Relaxed surfaces of Ba2ZnS3 (Pnma)

Miller indices refer to the conventional cell with roughly a = 8.8 Å, b = 4.2 Å, c = 17.1 Å. A slab's termination, or an adsorbate's site, needn't be the most stable one. Unless it was free, the lattice is the bulk crystal's, which may come from another functional.

A (011) slab (24 Ba, 36 S and 12 Zn atoms), relaxed in r2SCAN:
72
Lattice="8.8518 0 0 0 17.6023 0 0 0 28.5177" pbc="T T F"
Ba 0.656 5.492 8.085
Ba 3.77 14.293 8.085
S 8.572 8.39 8.54
S 4.706 17.192 8.54
S 1.192 2.552 9.052
S 3.234 11.353 9.052
Ba 6.679 1.92 9.319
Ba 6.599 10.721 9.319
S 7.114 5.016 9.817
S 6.163 13.818 9.817
Zn 7.106 7.301 9.868
Zn 6.171 16.103 9.868
Zn 2.941 3.538 10.062
Zn 1.484 12.34 10.062
S 2.763 5.785 10.152
S 1.663 14.586 10.152
Ba 2.28 0.078 10.718
Ba 2.146 8.879 10.718
S 5.449 8.459 10.861
S 7.829 17.26 10.861
S 4.376 2.489 11.502
S 0.05 11.29 11.502
Ba 0.505 4.409 12.133
Ba 3.921 13.21 12.133
Ba 5.142 5.612 12.282
Ba 8.136 14.413 12.282
S 8.71 7.309 12.967
S 4.568 16.11 12.967
S 1.13 1.473 13.35
S 3.296 10.274 13.35
Ba 6.607 0.894 13.5
Ba 6.671 9.696 13.5
Zn 3.19 2.49 13.744
Zn 1.236 11.292 13.744
S 7.175 4.034 14.266
S 2.749 4.767 14.251
S 6.103 12.835 14.266
S 1.677 13.568 14.251
Zn 7.616 6.311 14.774
Zn 5.662 15.112 14.774
Ba 2.181 7.907 15.018
Ba 2.245 16.708 15.018
S 5.556 7.329 15.168
S 7.722 16.13 15.168
S 4.284 1.493 15.551
S 0.142 10.294 15.551
Ba 0.716 3.189 16.235
Ba 3.71 11.99 16.235
Ba 4.931 4.392 16.385
Ba 8.347 13.193 16.385
S 8.802 6.312 17.016
S 4.476 15.113 17.016
S 1.023 0.342 17.657
S 3.403 9.143 17.657
Ba 6.706 8.723 17.8
Ba 6.572 17.524 17.8
S 7.188 3.016 18.366
S 6.089 11.817 18.366
Zn 7.367 5.263 18.456
Zn 5.91 14.064 18.456
Zn 2.681 1.5 18.65
Zn 1.745 10.301 18.65
S 2.689 3.785 18.7
S 1.737 12.586 18.7
Ba 2.253 6.881 19.198
Ba 2.173 15.682 19.198
S 5.618 6.249 19.465
S 7.66 15.05 19.465
S 4.146 0.411 19.977
S 0.28 9.212 19.977
Ba 5.081 3.31 20.433
Ba 8.196 12.111 20.433
